Relaxed structures: Fm-3m Au(111) on P-31m BaSb2O6(10-11)

16 cells of Au(111) on 3 of BaSb2O6(10-11), with [2-31] along [2-1-1-3]; the film is strained by +2.0% and −1.6% in the plane and −0.3% along its normal. The learned potential PET-MAD placed the film on the substrate, for up to three pairs of terminations. DFT then relaxed up to 6 Å on each side of the interface, with the rest of the substrate held and the rest of the film rigid, and the same atoms of each slab alone.

The strained slab of Fm-3m Au(111) alone (Au80), relaxed in r2SCAN+rVV10:
80
Lattice="2.6567 7.3711 0 -13.2835 7.3711 0 0 0 23.04" pbc="T T F"
Au -1.833 3.101 6.808
Au -4.656 3.562 6.808
Au -0.007 5.405 6.808
Au -2.83 5.866 6.808
Au -5.652 6.328 6.808
Au -8.474 6.791 6.808
Au -11.297 7.25 6.807
Au 1.82 7.708 6.808
Au -1.003 8.169 6.808
Au -3.825 8.631 6.808
Au -6.648 9.094 6.808
Au -9.47 9.555 6.807
Au -12.294 10.012 6.808
Au -4.822 11.396 6.808
Au -7.644 11.858 6.807
Au -10.467 12.317 6.807
Au -2.111 1.429 9.186
Au -0.284 3.732 9.186
Au -3.107 4.194 9.186
Au -5.929 4.655 9.186
Au -8.752 5.116 9.186
Au 1.542 6.036 9.186
Au -1.28 6.497 9.186
Au -4.103 6.958 9.186
Au -6.926 7.42 9.186
Au -9.749 7.88 9.186
Au -12.571 8.34 9.186
Au -2.276 9.261 9.186
Au -5.099 9.723 9.186
Au -7.922 10.184 9.186
Au -10.745 10.644 9.186
Au -8.918 12.947 9.186
Au -0.572 2.071 11.527
Au -3.395 2.532 11.527
Au 1.254 4.375 11.527
Au -1.568 4.835 11.527
Au -4.391 5.296 11.527
Au -7.214 5.757 11.527
Au -10.037 6.217 11.527
Au 0.258 7.139 11.527
Au -2.565 7.599 11.527
Au -5.387 8.06 11.527
Au -8.21 8.521 11.527
Au -11.033 8.982 11.527
Au -3.561 10.364 11.527
Au -6.384 10.824 11.527
Au -9.206 11.285 11.527
Au -10.203 14.049 11.527
Au -1.844 3.159 13.89
Au -4.667 3.619 13.89
Au -0.018 5.462 13.89
Au -2.84 5.923 13.89
Au -5.663 6.383 13.89
Au -8.486 6.844 13.89
Au -11.309 7.305 13.89
Au 1.809 7.766 13.89
Au -1.014 8.226 13.89
Au -3.837 8.687 13.89
Au -6.659 9.148 13.89
Au -9.482 9.608 13.89
Au -12.305 10.069 13.89
Au -4.833 11.451 13.89
Au -7.656 11.912 13.89
Au -10.478 12.373 13.89
Au -2.121 1.476 16.31
Au -0.294 3.779 16.31
Au -3.117 4.24 16.31
Au -5.94 4.701 16.31
Au -8.763 5.161 16.31
Au 1.532 6.083 16.31
Au -1.291 6.543 16.31
Au -4.113 7.004 16.31
Au -6.936 7.465 16.31
Au -9.759 7.926 16.31
Au -12.582 8.386 16.31
Au -2.287 9.308 16.31
Au -5.11 9.768 16.31
Au -7.932 10.229 16.31
Au -10.755 10.69 16.31
Au -8.929 12.993 16.31
